Relaxed crystal structures

TiNiAl (Cmcm), relaxed in r2SCAN:
{"group": "Cmcm", "cell": {"a": 4.915, "b": 8.424, "c": 7.994}, "sites": [["Ti", "8f", 0, 0.3366, 0.0663], ["Al", "4a", 0, 0, 0], ["Al", "4c", 0, 0.8133, 0.25], ["Ni", "8g", 0.2523, 0.0752, 0.25]]}

TiNiGa (P-62m), no spin, relaxed in r2SCAN:
{"group": "P-62m", "cell": {"a": 6.721, "c": 3.137}, "sites": [["Ti", "3f", 0.3944, 0, 0], ["Ni", "1a", 0, 0, 0], ["Ni", "2d", "1/3", "2/3", 0.5], ["Ga", "3g", 0.7285, 0, 0.5]]}

HfNiGa (Pnma), relaxed in r2SCAN:
{"group": "Pnma", "cell": {"a": 6.419, "b": 4.011, "c": 7.119}, "sites": [["Hf", "4c", 0.0099, 0.25, 0.6926], ["Ga", "4c", 0.173, 0.25, 0.078], ["Ni", "4c", 0.2764, 0.25, 0.4043]]}

TiNiAl (P4122), relaxed in r2SCAN:
{"group": "P4_122", "cell": {"a": 4.87, "c": 6.987}, "sites": [["Ti", "4c", 0.2598, 0.2598, 0.375], ["Al", "4a", 0, 0.2676, 0], ["Ni", "4b", 0.5, 0.2447, 0]]}

TiNiAl (Cmcm), relaxed in r2SCAN:
{"group": "Cmcm", "cell": {"a": 5.029, "b": 8.335, "c": 7.88}, "sites": [["Ti", "8f", 0, 0.3212, 0.0553], ["Ni", "4a", 0, 0, 0], ["Ni", "4c", 0, 0.8157, 0.25], ["Al", "8g", 0.2509, 0.0692, 0.25]]}
